Relaxed structures: amorphous SiO2/HfO2 with an oxide layer of 75% Sn and 25% Po

Each slab has the added oxide between SiO2 below and HfO2 above. Learned potentials melted, quenched and relaxed it. DFT then relaxed only its middle, for up to 12 steps.

A slab (Hf24O112Po2Si24Sn6), relaxed in r2SCAN:
168
Lattice="10.5 0 0 0 10.5 0 0 0 29" pbc="T T F"
O 7.79 6.24 5.238
O 10.41 6.859 5.228
O 4.939 6.402 5.289
O 6.233 4.165 5.463
O 9.533 4.225 5.568
O 2.525 7.428 5.613
O 0.733 9.463 5.599
O 2.498 0.951 5.778
Si 6.339 5.727 5.793
Si 9.263 5.832 5.82
O 10.414 1.648 5.884
O 7.831 2.153 5.86
Si 0.988 7.881 5.948
O 5.089 1.95 6.022
Si 1.001 0.464 6.226
Si 6.422 2.822 6.33
Si 9.294 2.764 6.294
Si 3.802 6.824 6.405
Si 3.625 1.691 6.689
O 2.949 3.075 7.176
O 3.467 5.588 7.438
O 6.349 5.993 7.4
O 9.305 6.053 7.445
O 4.55 7.909 7.37
O 0.857 7.606 7.551
O 0.977 0.293 7.831
O 1.061 4.887 7.787
O 3.947 0.714 7.923
O 9.174 3.035 7.917
O 6.599 3.22 7.917
O 7.126 8.416 7.874
Si 2.572 4.368 8.05
Si 5.906 7.375 8.105
Si 0.24 6.236 8.18
O 9.079 9.995 8.563
O 6.504 0.295 8.668
Si 7.905 3.385 8.894
Si 7.565 9.588 8.893
Si 0.059 10.309 9.063
Si 4.993 0.589 9.194
O 3.057 3.901 9.501
O 8.155 4.806 9.589
O 5.757 7.154 9.709
O 10.347 6.306 9.753
O 0.787 9.091 9.903
O 4.391 9.848 10.049
O 7.818 2.34 10.126
O 5.249 1.828 10.264
O 7.3 9.15 10.441
O 10.476 0.735 10.46
Si 9.027 5.757 10.55
Si 6.683 7.713 10.929
Si 2.878 4.168 11.064
O 8.046 6.877 11.099
Si 6.553 2.252 11.171
Si 0.901 10.054 11.222
O 1.282 4.184 11.287
O 3.495 5.647 11.319
O 2.312 0.284 11.41
Si 3.653 9.862 11.499
O 3.031 8.39 11.822
O 6.493 3.715 11.895
O 9.534 5.045 11.925
O 3.429 3.037 12.094
O 7.089 1.2 12.303
O 5.844 7.66 12.329
O 4.601 0.049 12.557
Si 0.514 4.803 12.57
O 0.316 9.448 12.589
Po 9.388 2.219 12.861
Po 3.348 6.751 13.001
O 1.362 6.033 13.198
Si 3.891 3.214 13.639
O 0.229 3.572 13.602
O 4.518 4.733 13.697
Sn 6.527 4.311 13.818
Hf 5.962 0.431 13.892
O 7.513 9.49 13.986
O 5.248 2.396 14.079
O 7.566 6.021 14.068
Si 0.528 9.96 14.13
O 10.081 0.838 14.152
O 8.136 2.932 14.263
Sn 6.454 7.756 14.309
O 2.06 10.097 14.51
O 2.76 3.041 14.752
O 5.035 9.26 14.793
O 5.166 6.572 15.246
O 10.255 9.029 15.243
O 2.643 7.474 15.453
O 6.939 0.821 15.744
O 9.99 6.253 15.777
Hf 8.394 9.777 15.844
O 6.774 4.32 15.854
Sn 3.356 9.424 15.956
O 7.567 7.848 16.051
Sn 8.168 5.839 16.29
O 3.74 0.778 16.442
Sn 7.759 2.553 16.4
Hf 0.872 7.355 16.492
O 9.267 1.1 16.645
Hf 3.131 2.591 16.657
Hf 4.054 6.272 16.785
O 4.328 4.174 17.044
O 8.97 4.015 17.16
O 2.05 5.829 17.291
O 1.683 9.12 17.319
O 4.331 8.29 17.444
O 1.554 2.976 17.825
O 8.772 9.373 17.843
O 6.787 2.918 18.17
O 8.238 6.25 18.369
Hf 9.928 0.571 18.455
O 5.032 6.073 18.605
O 0.312 7.307 18.653
O 3.928 2.23 18.825
Hf 5.141 3.93 18.938
O 1.352 0.612 19.017
Hf 8.519 3.97 19.143
Sn 1.54 5.69 19.239
O 9.26 2.102 19.289
Hf 8.568 8.01 19.302
Hf 1.632 8.956 19.335
Hf 4.773 7.995 19.396
Hf 2.141 2.376 19.559
O 2.792 7.207 19.605
O 6.715 8.647 19.627
O 3.036 4.4 19.876
O 10.418 4.652 19.865
O 10.143 9.499 19.927
O 3.455 9.593 19.923
O 6.783 4.549 20.005
O 1.519 3.124 21.552
O 5.017 3.123 21.552
O 8.518 3.123 21.553
O 1.516 8.374 21.553
O 5.019 8.374 21.555
O 8.518 8.374 21.555
O 1.519 0.399 21.748
O 5.021 0.398 21.748
O 1.522 5.649 21.745
O 5.018 5.648 21.749
O 8.518 0.398 21.753
O 8.519 5.647 21.752
Hf 3.269 4.534 22.037
Hf 6.768 4.535 22.037
Hf 10.27 4.535 22.036
Hf 3.269 9.786 22.037
Hf 6.769 9.784 22.042
Hf 10.269 9.784 22.04
Hf 1.52 1.871 23.135
Hf 5.02 1.869 23.136
Hf 8.519 1.87 23.137
Hf 1.52 7.119 23.136
Hf 5.018 7.119 23.138
Hf 8.52 7.119 23.138
O 3.269 3.163 23.509
O 6.765 3.162 23.508
O 10.27 3.161 23.506
O 3.265 8.413 23.507
O 6.768 8.412 23.513
O 10.269 8.409 23.51
O 3.27 0.723 23.562
O 6.768 0.722 23.567
O 10.27 0.722 23.562
O 3.27 5.972 23.564
O 6.767 5.973 23.562
O 10.272 5.97 23.561

A slab (Hf24O112Po2Si24Sn6), relaxed in r2SCAN:
168
Lattice="10.5 0 0 0 10.5 0 0 0 29" pbc="T T F"
O 7.074 5.351 5.2
O 8.519 3.264 5.271
O 4.987 6.878 5.36
O 9.658 9.838 5.392
O 0.181 1.954 5.54
O 5.812 2.971 5.639
O 0.359 4.674 5.552
O 2.232 6.563 5.63
O 10.15 7.222 5.563
O 7.643 7.976 5.641
O 3.707 4.437 5.675
Si 7.146 3.866 5.869
Si 6.57 6.749 5.851
Si 9.993 3.36 5.963
Si 3.713 6.039 6.023
Si 0.732 6.16 6.132
Si 9.18 8.419 6.068
Si 0.029 0.477 6.191
O 3.584 1.677 6.283
Si 4.358 3.107 6.372
O 1.559 10.446 6.4
Si 2.772 0.63 7.242
O 6.54 6.491 7.439
O 7.267 3.893 7.494
O 9.779 0.637 7.636
O 9.819 3.483 7.574
O 3.912 6.239 7.627
O 9.44 8.628 7.687
O 0.684 6.24 7.762
O 3.672 9.899 7.843
O 4.418 3.445 7.943
Si 8.556 4.02 8.448
O 2.139 1.494 8.47
Si 5.299 6.483 8.451
Si 9.726 9.904 8.712
O 8.817 5.601 8.771
O 5.241 7.976 9.03
Si 10.38 6.012 9.141
Si 4.064 9.062 9.191
O 0.746 9.948 9.34
Si 4.526 3.921 9.467
O 5.41 5.291 9.542
O 2.734 8.249 9.609
Si 1.289 0.933 9.823
O 8.318 3.261 9.806
O 8.688 10.134 9.934
O 0.147 7.384 9.997
O 3.072 4.207 10.095
O 0.577 4.845 10.065
O 5.181 2.669 10.255
O 4.688 10.022 10.321
O 10.411 1.444 10.596
Si 1.598 7.785 10.64
O 2.329 1.089 11.028
Si 1.914 4.849 11.017
Sn 4.253 1.22 11.105
Si 9.118 0.606 11.192
Si 8.107 3.271 11.392
O 2.2 6.429 11.358
O 7.984 1.667 11.665
O 6.787 4.069 11.822
O 1.468 8.858 11.849
O 9.381 3.915 12.173
O 1.859 4.067 12.427
O 9.292 10.208 12.54
O 6.401 6.504 12.809
O 4.669 1.114 12.961
Si 6.253 4.876 13.119
O 4.702 4.542 13.373
Po 2.254 8.372 13.658
Si 6.514 7.665 13.934
O 5.415 8.852 13.925
O 7.992 8.361 13.966
Si 8.625 9.865 13.986
Sn 9.488 4.153 14.092
O 0.598 7.458 14.136
Sn 2.848 4.152 14.168
O 7.357 4.484 14.305
O 1.857 10.259 14.335
Hf 5.324 0.295 14.545
O 7.379 0.339 14.467
O 9.47 2.232 14.736
O 2.739 6.13 14.813
O 2.744 2.262 14.924
O 0.83 4.271 15.04
O 9.306 5.872 15.123
O 9.707 10.122 15.175
O 6.248 6.787 15.319
Po 0.715 1.037 15.485
O 5.84 2.047 15.502
Hf 0.728 6.302 15.828
O 4.023 4.269 15.96
Hf 7.801 1.877 16.135
Sn 4.395 6.204 16.136
O 4.222 0.251 16.348
O 3.679 8.005 16.345
Hf 7.715 5.569 16.424
Sn 4.08 2.373 16.594
O 7.634 3.664 16.775
O 0.749 8.01 16.777
O 9.806 2.008 17.413
O 7.115 0.56 17.53
O 1.923 5.42 17.549
O 8.358 7.229 17.495
O 9.696 5.141 17.59
O 5.793 5.804 17.565
O 2.258 2.345 17.695
Hf 4.011 9.292 17.812
O 9.698 9.74 17.996
O 1.938 9.92 17.986
Hf 0.632 3.806 18.106
O 5.842 8.532 18.134
Si 0.597 8.904 18.117
O 4.985 2.512 18.331
Hf 7.764 9.082 18.252
O 3.705 7.75 19.145
Hf 2.176 1.074 19.341
Hf 6.259 1.47 19.332
Hf 9.18 6.356 19.307
O 0.602 7.736 19.273
Sn 9.44 1.28 19.366
Hf 2.366 6.322 19.371
Hf 5.818 6.685 19.37
O 7.861 2.51 19.511
O 4.052 0.154 19.568
O 0.615 2.519 19.649
O 7.519 5.329 19.741
O 0.564 5.129 19.787
O 4.094 5.332 19.839
O 7.696 7.812 19.796
O 0.542 0.009 19.892
O 7.716 10.419 19.851
O 2.343 1.123 21.462
O 5.848 1.12 21.462
O 9.346 1.123 21.465
O 2.342 6.374 21.464
O 5.848 6.371 21.459
O 9.348 6.372 21.459
O 2.346 3.845 21.659
O 5.846 3.843 21.652
O 9.347 3.843 21.661
O 2.345 9.096 21.661
O 5.847 9.092 21.655
O 9.345 9.095 21.656
Hf 0.597 4.96 21.947
Hf 4.096 4.959 21.943
Hf 7.597 4.958 21.942
Hf 0.594 10.21 21.948
Hf 4.097 10.208 21.944
Hf 7.596 10.21 21.946
Hf 2.346 2.372 23.048
Hf 5.846 2.373 23.045
Hf 2.345 7.622 23.049
Hf 5.847 7.621 23.045
Hf 9.345 7.621 23.045
Hf 9.345 2.372 23.051
O 0.596 1.078 23.422
O 4.095 1.076 23.417
O 7.596 1.077 23.421
O 0.594 6.327 23.422
O 4.098 6.325 23.418
O 7.597 6.327 23.415
O 0.596 3.52 23.475
O 4.097 3.518 23.47
O 7.592 3.52 23.472
O 0.593 8.77 23.473
O 4.097 8.767 23.471
O 7.595 8.769 23.472

A slab (Hf24O112Po2Si24Sn6), relaxed in r2SCAN:
168
Lattice="10.5 0 0 0 10.5 0 0 0 29" pbc="T T F"
O 1.726 0.815 5.156
O 8.563 4.352 5.21
O 8.873 7.211 5.289
O 9.904 9.843 5.277
O 4.494 1.259 5.355
O 7.326 1.817 5.48
O 9.898 2.016 5.514
O 2.766 3.223 5.537
Si 0.227 0.651 5.818
Si 2.967 1.622 5.848
O 5.592 3.574 5.761
O 6.58 5.995 5.818
Si 8.563 2.838 5.895
Si 8.208 5.837 5.866
Si 5.797 2.002 6.023
O 1.761 5.754 6.042
Si 9.53 8.482 6.105
Si 2.728 4.519 6.491
Si 5.654 4.928 6.627
O 0.451 7.987 6.659
O 4.114 5.325 6.752
Si 1.43 6.865 7.193
O 8.553 8.902 7.318
O 0.432 0.506 7.434
O 2.876 1.287 7.443
O 8.64 5.703 7.437
O 8.455 3.114 7.509
O 5.712 1.647 7.594
O 2.737 7.598 7.823
O 2.188 3.916 7.906
O 6.353 4.644 8.073
Si 7.969 4.474 8.283
Si 1.719 0.686 8.418
O 0.811 6.047 8.445
O 6.681 10.021 8.736
Si 8.082 9.222 8.816
Si 6.149 1.014 8.974
O 2.429 9.864 9.04
Si 1.631 4.786 9.163
O 7.246 7.874 9.273
Si 2.765 8.307 9.31
O 1.069 1.455 9.628
O 7.339 1.856 9.714
O 4.312 7.941 9.787
O 4.851 0.772 9.944
O 8.243 4.818 9.857
O 9.046 9.954 9.88
O 0.512 3.969 9.99
O 2.948 4.826 10.198
Si 5.896 7.857 10.249
O 1.583 7.855 10.371
O 9.384 7.128 10.566
Si 0.833 2.566 10.73
Si 8.081 6.124 10.86
O 6.427 6.466 10.902
Sn 8.416 0.919 11.083
O 5.931 9.156 11.269
Si 5.144 0.077 11.385
Si 0.278 7.528 11.363
O 2.245 2.652 11.519
Si 3.298 3.906 11.535
O 10.001 2.135 11.56
O 4.848 3.383 11.784
O 6.326 1.057 11.999
O 0.713 6.14 12.082
O 3.972 0.249 12.442
O 0.003 8.712 12.438
O 8.276 5.903 12.477
Si 6.032 2.578 12.625
O 7.562 3.064 12.685
O 2.798 4.727 12.835
O 8.728 0.448 12.97
Si 1.256 5.186 13.241
O 5.982 6.889 13.449
O 0.269 3.929 13.546
Hf 9.345 2.499 13.716
Si 7.515 6.396 13.828
Sn 9.694 9.5 14.094
O 5.466 2.281 14.159
Sn 4.301 0.346 14.415
O 8.253 7.763 14.469
O 1.613 6.007 14.573
O 2.957 9.414 14.606
O 10.406 1.118 14.784
O 7.513 5.142 14.848
Po 4.59 7.112 14.889
O 5.659 9.468 14.859
O 4.717 5.013 15.052
O 8.207 2.604 15.435
O 0.442 8.68 15.471
Sn 6.391 3.711 15.658
O 8.54 10.108 15.652
O 3.226 1.171 15.905
Po 2.964 4.002 15.894
Sn 7.13 8.799 16.048
O 6.059 7.075 16.221
Hf 0.945 6.851 16.264
Hf 2.033 9.899 16.321
O 9.999 5.522 16.435
O 4.684 3.155 16.686
Hf 9.465 1.36 16.766
O 2.677 5.699 16.945
O 2.599 8.11 16.993
O 0.479 0.256 17.471
O 2.16 3.18 17.644
O 7.054 3.997 17.583
Hf 8.929 4.842 17.901
O 6.539 8.908 17.911
O 8.3 0.581 18.025
O 9.969 3.029 17.97
Hf 3.713 1.741 18.071
O 5.448 0.874 18.203
O 2.819 10.44 18.174
O 0.75 7.04 18.307
O 8.465 6.854 18.402
Hf 2.818 7.009 18.835
O 4.734 6.761 18.884
Hf 6.892 0.087 19.224
Hf 6.582 7.202 19.234
O 4.349 3.112 19.387
Hf 1.068 3.682 19.358
Hf 1.181 10.339 19.426
Sn 6.2 3.532 19.483
O 10.026 5.048 19.582
O 10.089 9.17 19.672
Hf 9.979 7.256 19.763
O 1.852 1.804 19.869
O 7.171 5.248 19.896
O 2.229 5.292 19.866
O 7.327 1.977 19.992
O 2.293 8.67 19.954
O 7.417 8.775 20.107
O 0.88 0.07 21.591
O 6.129 0.071 21.597
O 0.883 3.57 21.59
O 6.133 3.571 21.596
O 0.881 7.072 21.591
O 6.13 7.073 21.596
O 3.408 0.072 21.791
O 8.657 0.072 21.794
O 3.412 3.571 21.79
O 8.66 3.572 21.793
O 3.409 7.071 21.79
O 8.658 7.074 21.794
Hf 2.297 1.822 22.074
Hf 7.547 1.823 22.082
Hf 2.299 5.32 22.075
Hf 7.548 5.322 22.08
Hf 2.296 8.821 22.075
Hf 7.545 8.823 22.083
Hf 4.88 0.071 23.181
Hf 10.134 0.071 23.178
Hf 4.883 3.57 23.18
Hf 10.135 3.571 23.178
Hf 4.881 7.07 23.18
Hf 10.134 7.072 23.177
O 0.929 1.822 23.546
O 0.929 5.319 23.545
O 0.929 8.822 23.548
O 3.736 1.822 23.603
O 6.178 1.821 23.553
O 8.988 1.822 23.606
O 3.737 5.321 23.604
O 6.178 5.321 23.55
O 8.99 5.324 23.605
O 3.736 8.821 23.602
O 6.177 8.821 23.555
O 8.989 8.823 23.607

A slab (Hf24O112Po2Si24Sn6), relaxed in r2SCAN:
168
Lattice="10.5 0 0 0 10.5 0 0 0 29" pbc="T T F"
O 9.453 1.031 5.095
O 2.692 1.472 5.107
O 0.976 9.902 5.087
O 3.265 4.152 5.33
O 9.105 8.671 5.294
O 3.424 9.337 5.28
O 4.354 6.725 5.353
O 8.498 3.562 5.477
Si 9.963 10.041 5.606
O 0.69 3.065 5.725
Si 2.359 10.477 5.702
O 5.934 4.643 5.765
O 8.193 6.123 5.821
Si 9.647 2.476 5.89
Si 2.338 2.895 5.858
Si 4.397 5.188 5.968
Si 4.208 8.184 6.1
Si 7.524 4.675 6.205
Si 8.807 7.499 6.427
O 5.645 8.907 6.379
O 9.979 10.101 7.229
O 2.252 0.192 7.334
O 10.143 7.243 7.29
O 2.799 2.696 7.414
O 9.347 2.107 7.453
O 3.961 5.355 7.536
O 3.351 7.867 7.453
O 7.769 8.031 7.534
O 7.481 0.161 7.58
Si 6.704 9.219 7.564
O 7.533 4.379 7.791
Si 9.003 0.622 8.01
Si 2.952 1.328 8.279
Si 3.072 6.487 8.289
O 1.5 6.109 8.422
O 4.458 0.77 8.543
Si 0.018 6.635 8.736
O 5.978 9.151 9.002
O 9.556 5.383 9.097
Si 8.016 4.935 9.21
O 9.129 0.504 9.586
O 7.051 6.193 9.625
O 2.144 1.41 9.654
Si 5.056 10.289 9.695
O 3.656 6.775 9.784
O 10.425 7.67 9.972
O 7.877 3.829 10.393
O 3.941 9.399 10.455
O 5.917 0.744 10.649
Si 3.943 7.85 10.962
Si 9.495 0.583 11.15
Si 6.918 6.83 11.1
Si 1.754 1.821 11.158
O 0.15 1.694 11.34
O 2.305 3.342 11.385
O 5.513 7.561 11.508
O 8.207 7.724 11.45
Si 9.832 8.036 11.457
O 10.031 9.641 11.649
Si 7.416 3.941 11.942
O 8.185 0.985 11.993
Si 6.567 1.117 12.08
O 6.845 5.512 12.109
O 2.855 7.798 12.127
O 2.492 0.861 12.246
O 6.328 2.763 12.28
O 0.045 7.253 12.65
O 4.378 5.303 12.818
O 8.617 3.892 13
O 5.929 0.178 13.186
Po 3.111 3.809 13.211
O 1.641 5.091 13.456
Sn 1.77 7.166 13.646
Sn 1.984 0.256 14.043
Sn 5.642 6.334 14.013
O 0.604 1.57 14.43
Si 8.419 4.235 14.594
O 4.096 7.874 14.57
O 6.706 7.96 14.635
O 1.232 8.992 14.597
Sn 5.245 9.569 14.699
O 7.19 5.266 14.793
O 3.672 0.279 14.97
O 9.782 4.876 15.151
O 8.111 2.737 15.271
O 4.604 5.683 15.592
O 1.865 6.563 15.579
O 2.773 3.808 15.677
O 9.275 10.041 15.802
Hf 9.766 1.497 15.901
O 6.356 0.058 15.983
O 5.236 3.18 16.06
Sn 1.004 4.718 16.072
Si 4.18 4.307 16.362
Hf 6.566 1.847 16.585
Hf 7.593 7.701 16.566
Sn 0.346 9.084 16.592
O 9.675 7.369 16.789
O 0.309 3.015 16.913
Hf 3.608 7.136 16.851
O 5.331 8.227 17.022
O 0.663 0.538 17.176
O 2.217 8.604 17.33
O 8.294 1.802 17.639
O 7.164 6.179 17.608
O 3.973 5.084 17.765
O 1.521 5.531 17.875
O 7.572 8.909 18.176
O 2.743 2.041 18.311
O 5.757 1.746 18.483
Hf 10.437 6.598 18.646
O 9.374 4.941 18.689
O 0.096 8.799 18.734
Po 0.773 1.9 18.807
O 3.821 7.426 18.965
Hf 5.562 8.695 19.026
Hf 2.286 8.906 19.42
O 4.074 10.04 19.409
Hf 7.618 1.721 19.532
Hf 7.689 5.529 19.48
Hf 2.851 5.078 19.574
Hf 4.06 1.757 19.678
O 9.303 0.582 19.755
Hf 8.772 9.174 19.768
O 1.555 0.21 20.043
O 7.063 3.641 20.009
O 4.165 3.678 20.046
O 1.409 3.782 20.04
O 1.49 7.01 20.034
O 9.021 7.124 19.962
O 6.406 7.194 20.073
O 6.75 10.401 20.068
O 2.702 1.885 21.684
O 7.953 1.884 21.685
O 2.702 5.378 21.682
O 7.951 5.381 21.686
O 2.7 8.883 21.679
O 7.949 8.882 21.684
O 0.174 1.887 21.88
O 5.424 1.879 21.873
O 0.172 5.383 21.878
O 5.423 5.376 21.878
O 0.172 8.883 21.88
O 5.422 8.878 21.876
Hf 1.288 0.135 22.166
Hf 6.539 0.13 22.166
Hf 1.291 3.635 22.168
Hf 6.541 3.629 22.166
Hf 1.286 7.132 22.163
Hf 6.537 7.128 22.167
Hf 3.956 1.878 23.267
Hf 9.204 1.884 23.271
Hf 3.953 5.376 23.267
Hf 9.204 5.381 23.27
Hf 3.95 8.878 23.264
Hf 9.201 8.881 23.27
O 2.658 0.13 23.639
O 7.907 0.132 23.642
O 2.661 3.633 23.643
O 7.91 3.632 23.643
O 2.656 7.133 23.635
O 7.906 7.135 23.642
O 5.1 0.128 23.689
O 10.349 0.134 23.691
O 5.103 3.625 23.692
O 10.353 3.635 23.696
O 5.098 7.127 23.691
O 10.349 7.131 23.692

A slab (Hf24O112Po2Si24Sn6), relaxed in r2SCAN:
168
Lattice="10.5 0 0 0 10.5 0 0 0 30" pbc="T T F"
O 9.097 1.572 5.453
O 8.231 4.339 5.541
O 7.171 6.848 5.543
O 8.261 9.441 5.598
O 0.413 10.182 5.842
Si 9.341 0.075 6.104
Si 8.939 3.014 6.245
O 5.529 4.785 6.213
Si 7.1 5.345 6.223
Si 7.196 8.347 6.231
O 5.653 8.899 6.248
O 3.192 10.084 6.194
O 5.599 0.946 6.427
O 2.897 3.779 6.666
O 10.487 3.394 6.755
Si 4.717 10.113 6.814
Si 1.708 10.411 6.826
O 1.726 1.472 7.264
O 7.702 2.66 7.268
Si 1.526 3.075 7.33
Si 4.393 4.19 7.272
Si 6.295 1.896 7.565
O 9.164 0.213 7.721
O 7.541 5.536 7.783
O 7.702 8.119 7.76
O 5.116 2.912 7.967
O 1.435 9.415 8.082
O 4.487 10.1 8.423
O 4.138 5.215 8.504
Si 7.386 6.855 8.727
O 6.744 0.899 8.757
O 1.603 3.578 8.863
Si 8.28 0.438 9.042
O 5.848 6.997 9.226
Si 1.463 9.73 9.685
Si 4.973 5.749 9.809
O 0.936 0.755 9.947
O 8.966 1.627 9.873
O 8.494 6.708 9.876
O 8.125 9.668 10.049
Si 4.395 10.126 10.041
O 2.934 9.49 10.294
Si 1.545 3.809 10.43
O 5.942 4.63 10.498
O 0.555 8.741 10.577
Si 10.297 1.629 10.74
O 5.566 9.256 10.678
O 4.396 1.024 10.905
O 1.628 5.334 10.903
O 0.18 3.172 10.963
O 4.005 6.338 10.955
O 2.795 3.027 11.064
Si 7.067 9.34 11.253
Si 8.46 6.722 11.497
Si 3.409 1.819 11.915
Si 6.72 4.291 11.921
Si 2.721 6.028 11.881
O 7.415 7.892 11.901
O 8 5.284 12.036
O 7.157 2.754 12.11
O 9.899 7.085 12.111
Si 0.628 8.106 12.07
O 10.167 1.027 12.225
O 2.034 7.392 12.406
O 7.181 10.399 12.43
O 2.304 0.792 12.53
O 4.176 2.572 13.149
O 5.705 4.71 13.133
O 3.104 5.078 13.139
Si 0.853 0.453 13.168
O 0.477 9.323 13.203
Po 6.776 1.403 13.735
Si 4.308 4.144 13.712
O 8.566 0.604 14.532
O 0.721 0.994 14.66
O 5.152 0.052 14.79
O 10.429 4.013 14.847
O 10.059 7.301 14.777
Hf 9.27 9.043 15.027
O 7.434 8.4 15.131
Sn 9.694 2.233 15.241
O 7.701 2.924 15.187
O 4.415 4.077 15.301
O 4.18 7.51 15.614
Sn 5.627 8.809 15.559
Hf 10.142 5.648 15.944
O 8.252 5.547 16.416
Hf 7.073 4.08 16.728
O 9.853 9.507 16.788
Po 3.818 0.677 16.944
O 9.857 1.934 17.143
O 5.442 2.463 17.197
O 0.72 7.063 17.202
O 2.497 9.449 17.191
O 2.546 2.465 17.302
Sn 3.907 3.952 17.27
Sn 3.031 7.472 17.259
O 5.351 9.662 17.333
O 5.562 5.275 17.451
O 2.771 5.538 17.552
O 0.014 4.529 17.673
Hf 0.566 9.188 18.305
Hf 0.608 2.517 18.505
O 7.486 3.646 18.663
O 4.462 7.57 18.829
O 1.257 0.528 19.029
Hf 0.774 5.836 19.004
O 7.049 7.511 18.976
O 6.925 0.448 19.06
O 4.237 0.888 19.098
O 1.929 7.678 19.1
Hf 6.105 2.164 19.257
O 1.734 4.068 19.326
Sn 5.742 5.967 19.329
O 4.572 3.738 19.359
Hf 5.933 9.293 19.398
O 9.811 8.441 19.609
O 9.906 2.765 20.067
O 9.563 5.719 20.132
Sn 2.799 0.389 20.544
Hf 8.484 3.943 20.562
Hf 8.395 7.51 20.553
Hf 3.108 4.195 20.697
Hf 3.197 7.65 20.657
O 4.324 9.402 20.662
O 4.374 5.908 20.778
O 7.101 5.695 20.898
O 6.917 2.607 21.015
O 1.865 5.897 21.026
O 7.083 9.001 21.048
O 2.367 2.259 21.051
O 1.808 9.257 21.118
O 3.065 0.531 22.715
O 8.317 0.538 22.722
O 3.067 4.035 22.716
O 8.317 4.029 22.722
O 3.067 7.533 22.72
O 8.316 7.533 22.721
O 0.538 0.532 22.911
O 5.789 0.534 22.911
O 0.539 4.034 22.913
O 5.789 4.032 22.915
O 0.538 7.533 22.914
O 5.79 7.532 22.915
Hf 1.653 2.283 23.197
Hf 6.907 2.283 23.207
Hf 1.654 5.784 23.203
Hf 6.903 5.782 23.204
Hf 1.654 9.283 23.201
Hf 6.904 9.284 23.202
Hf 4.317 0.531 24.3
Hf 9.57 0.532 24.305
Hf 4.317 4.031 24.303
Hf 9.569 4.032 24.306
Hf 4.318 7.531 24.304
Hf 9.569 7.532 24.305
O 0.217 2.282 24.726
O 3.023 2.284 24.67
O 5.465 2.28 24.729
O 8.274 2.286 24.685
O 0.216 5.783 24.729
O 3.023 5.783 24.678
O 5.465 5.781 24.729
O 8.274 5.784 24.677
O 0.216 9.283 24.729
O 3.023 9.287 24.675
O 5.464 9.282 24.726
O 8.274 9.286 24.675
